Relaxed crystal structures

CaAs2O6 (P-31m), no spin, relaxed in r2SCAN+U:
{"group": "P-31m", "cell": {"a": 4.841, "c": 5.097}, "sites": [["Ca", "1a", 0, 0, 0], ["As", "2d", "1/3", "2/3", 0.5], ["O", "6k", 0.3769, 0, 0.2981]]}
